Relaxed crystal structures

BaHfAl (P4/nmm), relaxed in r2SCAN:
{"group": "P4/nmm", "origin": 2, "cell": {"a": 4.853, "c": 8.112}, "sites": [["Ba", "2c", 0.25, 0.25, 0.3414], ["Hf", "2a", 0.75, 0.25, 0], ["Al", "2c", 0.25, 0.25, 0.8155]]}

BaHfAl (Pnma), relaxed in r2SCAN:
{"group": "Pnma", "cell": {"a": 8.74, "b": 4.795, "c": 8.649}, "sites": [["Ba", "4c", 0.013, 0.25, 0.6513], ["Hf", "4c", 0.1083, 0.25, 0.0531], ["Al", "4c", 0.3, 0.25, 0.3639]]}

BaHfAl (Pmmm), relaxed in r2SCAN:
{"group": "Pmmm", "cell": {"a": 4.243, "b": 4.236, "c": 28.949}, "sites": [["Hf", "1a", 0, 0, 0], ["Al", "1f", 0.5, 0.5, 0], ["Hf", "2r", 0, 0.5, 0.0793], ["Hf", "2s", 0.5, 0, 0.0764], ["Al", "2q", 0, 0, 0.1496], ["Al", "2t", 0.5, 0.5, 0.149], ["Ba", "2r", 0, 0.5, 0.2451], ["Ba", "2s", 0.5, 0, 0.3764], ["Ba", "1g", 0, 0.5, 0.5]]}

BaHfAl (Pmmm), relaxed in r2SCAN:
{"group": "Pmmm", "cell": {"a": 4.242, "b": 4.243, "c": 144.008}, "sites": [["Hf", "1a", 0, 0, 0], ["Al", "1f", 0.5, 0.5, 0], ["Hf", "2r", 0, 0.5, 0.0153], ["Hf", "2s", 0.5, 0, 0.0153], ["Al", "2q", 0, 0, 0.0298], ["Al", "2t", 0.5, 0.5, 0.0298], ["Hf", "2r", 0, 0.5, 0.044], ["Hf", "2s", 0.5, 0, 0.044], ["Al", "2q", 0, 0, 0.0585], ["Al", "2t", 0.5, 0.5, 0.0585], ["Hf", "2r", 0, 0.5, 0.0729], ["Hf", "2s", 0.5, 0, 0.0729], ["Al", "2q", 0, 0, 0.0873], ["Al", "2t", 0.5, 0.5, 0.0873], ["Hf", "2r", 0, 0.5, 0.1017], ["Hf", "2s", 0.5, 0, 0.1017], ["Al", "2q", 0, 0, 0.1161], ["Al", "2t", 0.5, 0.5, 0.1161], ["Hf", "2r", 0, 0.5, 0.1305], ["Hf", "2s", 0.5, 0, 0.1306], ["Al", "2q", 0, 0, 0.1449], ["Al", "2t", 0.5, 0.5, 0.1449], ["Hf", "2r", 0, 0.5, 0.1596], ["Hf", "2s", 0.5, 0, 0.159], ["Al", "2q", 0, 0, 0.1734], ["Al", "2t", 0.5, 0.5, 0.1734], ["Ba", "2r", 0, 0.5, 0.1933], ["Ba", "2s", 0.5, 0, 0.2196], ["Ba", "2r", 0, 0.5, 0.2452], ["Ba", "2s", 0.5, 0, 0.2709], ["Ba", "2r", 0, 0.5, 0.2966], ["Ba", "2s", 0.5, 0, 0.3223], ["Ba", "2r", 0, 0.5, 0.3479], ["Ba", "2s", 0.5, 0, 0.3735], ["Ba", "2r", 0, 0.5, 0.3991], ["Ba", "2s", 0.5, 0, 0.4245], ["Ba", "2r", 0, 0.5, 0.4499], ["Ba", "2s", 0.5, 0, 0.475], ["Ba", "1g", 0, 0.5, 0.5]]}

BaHfAl (Pmmn), relaxed in r2SCAN:
{"group": "Pmmn", "origin": 2, "cell": {"a": 6.476, "b": 4.307, "c": 86.178}, "sites": [["Al", "2b", 0.25, 0.75, 0.0088], ["Al", "2a", 0.75, 0.75, 0.0088], ["Hf", "4f", 0, 0.25, 0.0204], ["Hf", "2b", 0.25, 0.75, 0.0424], ["Hf", "2a", 0.75, 0.75, 0.0423], ["Al", "4f", -0.0002, 0.25, 0.0539], ["Al", "4f", -0.0002, 0.75, 0.0715], ["Hf", "2a", 0.25, 0.25, 0.0831], ["Hf", "2b", 0.75, 0.25, 0.0832], ["Hf", "4f", -0.0005, 0.75, 0.105], ["Al", "2a", 0.25, 0.25, 0.1166], ["Al", "2b", 0.75, 0.25, 0.1167], ["Al", "2b", 0.25, 0.75, 0.134], ["Al", "2a", 0.75, 0.75, 0.1344], ["Hf", "4f", 0.0002, 0.25, 0.1462], ["Hf", "2b", 0.25, 0.75, 0.1668], ["Hf", "2a", 0.75, 0.75, 0.1677], ["Al", "4f", 0.9916, 0.25, 0.1804], ["Ba", "2b", 0.25, 0.75, 0.2056], ["Ba", "2b", 0.75, 0.25, 0.219], ["Ba", "2b", 0.25, 0.75, 0.2517], ["Ba", "2b", 0.75, 0.25, 0.2767], ["Ba", "2b", 0.25, 0.75, 0.3028], ["Ba", "2b", 0.75, 0.25, 0.3292], ["Ba", "2b", 0.25, 0.75, 0.3555], ["Ba", "2b", 0.75, 0.25, 0.3818], ["Ba", "2b", 0.25, 0.75, 0.408], ["Ba", "2b", 0.75, 0.25, 0.4343], ["Ba", "2b", 0.25, 0.75, 0.4606], ["Ba", "2b", 0.75, 0.25, 0.4869]]}

BaHfAl (Cmcm), relaxed in r2SCAN:
{"group": "Cmcm", "cell": {"a": 5.375, "b": 193.111, "c": 5.29}, "sites": [["Al", "4a", 0, 0, 0], ["Hf", "4c", 0.5, 0.004, 0.25], ["Hf", "8g", 0.2595, 0.012, 0.75], ["Al", "4c", 0, 0.012, 0.25], ["Hf", "4c", 0.5, 0.02, 0.25], ["Al", "8f", 0, 0.024, 0], ["Hf", "4c", 0.5, 0.028, 0.75], ["Hf", "8g", 0.2597, 0.036, 0.25], ["Al", "4c", 0, 0.036, 0.75], ["Hf", "4c", 0.5, 0.044, 0.75], ["Al", "8f", 0, 0.048, 0.0001], ["Hf", "4c", 0.5, 0.052, 0.25], ["Hf", "8g", 0.2609, 0.06, 0.75], ["Al", "4c", 0, 0.06, 0.25], ["Hf", "4c", 0.5, 0.0679, 0.25], ["Al", "8f", 0, 0.0719, -0.0059], ["Hf", "4c", 0.5, 0.0761, 0.75], ["Al", "8g", 0.2607, 0.0822, 0.25], ["Al", "4c", 0, 0.0845, 0.75], ["Ba", "4c", 0.5, 0.0944, 0.75], ["Ba", "4c", 0, 0.0995, 0.25], ["Ba", "4c", 0.5, 0.1158, 0.75], ["Ba", "4c", 0, 0.1286, 0.25], ["Ba", "4c", 0.5, 0.1412, 0.75], ["Ba", "4c", 0, 0.1541, 0.25], ["Ba", "4c", 0.5, 0.1669, 0.75], ["Ba", "4c", 0, 0.1796, 0.25], ["Ba", "4c", 0.5, 0.1924, 0.75], ["Ba", "4c", 0, 0.2052, 0.25], ["Ba", "4c", 0.5, 0.218, 0.75], ["Ba", "4c", 0, 0.2308, 0.25], ["Ba", "4c", 0.5, 0.2436, 0.75]]}

BaHfAl (Cmcm), relaxed in PBEsol:
{"group": "Cmcm", "cell": {"a": 5.318, "b": 182.853, "c": 5.25}, "sites": [["Al", "4a", 0, 0, 0], ["Hf", "4c", 0.5, 0.0042, 0.25], ["Hf", "8g", 0.2593, 0.0126, 0.75], ["Al", "4c", 0, 0.0126, 0.25], ["Hf", "4c", 0.5, 0.021, 0.25], ["Al", "8f", 0, 0.0253, 0], ["Hf", "4c", 0.5, 0.0295, 0.75], ["Hf", "8g", 0.2594, 0.0379, 0.25], ["Al", "4c", 0, 0.0379, 0.75], ["Hf", "4c", 0.5, 0.0463, 0.75], ["Al", "8f", 0, 0.0505, 0.0001], ["Hf", "4c", 0.5, 0.0548, 0.25], ["Hf", "8g", 0.2605, 0.0632, 0.75], ["Al", "4c", 0, 0.0631, 0.25], ["Hf", "4c", 0.5, 0.0714, 0.25], ["Al", "8f", 0, 0.0757, -0.0058], ["Hf", "4c", 0.5, 0.0801, 0.75], ["Al", "8g", 0.2603, 0.0866, 0.25], ["Al", "4c", 0, 0.0889, 0.75], ["Ba", "4c", 0.5, 0.0991, 0.75], ["Ba", "4c", 0, 0.1046, 0.25], ["Ba", "4c", 0.5, 0.1204, 0.75], ["Ba", "4c", 0, 0.1323, 0.25], ["Ba", "4c", 0.5, 0.1446, 0.75], ["Ba", "4c", 0, 0.1571, 0.25], ["Ba", "4c", 0.5, 0.1695, 0.75], ["Ba", "4c", 0, 0.1818, 0.25], ["Ba", "4c", 0.5, 0.1943, 0.75], ["Ba", "4c", 0, 0.2067, 0.25], ["Ba", "4c", 0.5, 0.219, 0.75], ["Ba", "4c", 0, 0.2314, 0.25], ["Ba", "4c", 0.5, 0.2438, 0.75]]}

BaHfAl (Pmmn), relaxed in PBEsol:
{"group": "Pmmn", "origin": 2, "cell": {"a": 6.389, "b": 4.267, "c": 83.56}, "sites": [["Al", "2b", 0.25, 0.75, 0.009], ["Al", "2a", 0.75, 0.75, 0.009], ["Hf", "4f", 0, 0.25, 0.0212], ["Hf", "2b", 0.25, 0.75, 0.0435], ["Hf", "2a", 0.75, 0.75, 0.0434], ["Al", "4f", -0.0002, 0.25, 0.0556], ["Al", "4f", -0.0001, 0.75, 0.0737], ["Hf", "2a", 0.25, 0.25, 0.0859], ["Hf", "2b", 0.75, 0.25, 0.086], ["Hf", "4f", -0.0005, 0.75, 0.1081], ["Al", "2a", 0.25, 0.25, 0.1203], ["Al", "2b", 0.75, 0.25, 0.1204], ["Al", "2b", 0.25, 0.75, 0.1382], ["Al", "2a", 0.75, 0.75, 0.1385], ["Hf", "4f", -0.0002, 0.25, 0.1511], ["Hf", "2b", 0.25, 0.75, 0.172], ["Hf", "2a", 0.75, 0.75, 0.1727], ["Al", "4f", 0.9905, 0.25, 0.1861], ["Ba", "2b", 0.25, 0.75, 0.2114], ["Ba", "2b", 0.75, 0.25, 0.2254], ["Ba", "2b", 0.25, 0.75, 0.2578], ["Ba", "2b", 0.75, 0.25, 0.2811], ["Ba", "2b", 0.25, 0.75, 0.3075], ["Ba", "2b", 0.75, 0.25, 0.3331], ["Ba", "2b", 0.25, 0.75, 0.3589], ["Ba", "2b", 0.75, 0.25, 0.3844], ["Ba", "2b", 0.25, 0.75, 0.4102], ["Ba", "2b", 0.75, 0.25, 0.4358], ["Ba", "2b", 0.25, 0.75, 0.4615], ["Ba", "2b", 0.75, 0.25, 0.4872]]}

BaHfAl (Pmmn), relaxed in r2SCAN:
{"group": "Pmmn", "origin": 2, "cell": {"a": 4.245, "b": 4.288, "c": 90.695}, "sites": [["Ba", "2a", 0.25, 0.25, 0.0197], ["Ba", "2a", 0.25, 0.25, 0.0992], ["Ba", "2a", 0.25, 0.25, 0.1794], ["Ba", "2a", 0.25, 0.25, 0.2598], ["Ba", "2a", 0.25, 0.25, 0.6983], ["Ba", "2a", 0.25, 0.25, 0.7803], ["Ba", "2a", 0.25, 0.25, 0.8606], ["Ba", "2a", 0.25, 0.25, 0.9407], ["Hf", "2a", 0.25, 0.25, 0.3636], ["Hf", "2a", 0.25, 0.25, 0.4091], ["Hf", "2a", 0.25, 0.25, 0.4545], ["Hf", "2a", 0.25, 0.25, 0.5], ["Hf", "2a", 0.25, 0.25, 0.5455], ["Hf", "2a", 0.25, 0.25, 0.5911], ["Hf", "2a", 0.25, 0.25, 0.6363], ["Hf", "2b", 0.25, 0.75, 0.3394], ["Al", "2a", 0.25, 0.25, 0.3198], ["Al", "2b", 0.25, 0.75, 0.3864], ["Al", "2b", 0.25, 0.75, 0.4318], ["Al", "2b", 0.25, 0.75, 0.4773], ["Al", "2b", 0.25, 0.75, 0.5227], ["Al", "2b", 0.25, 0.75, 0.5682], ["Al", "2b", 0.25, 0.75, 0.6135], ["Al", "2b", 0.25, 0.75, 0.6603]]}
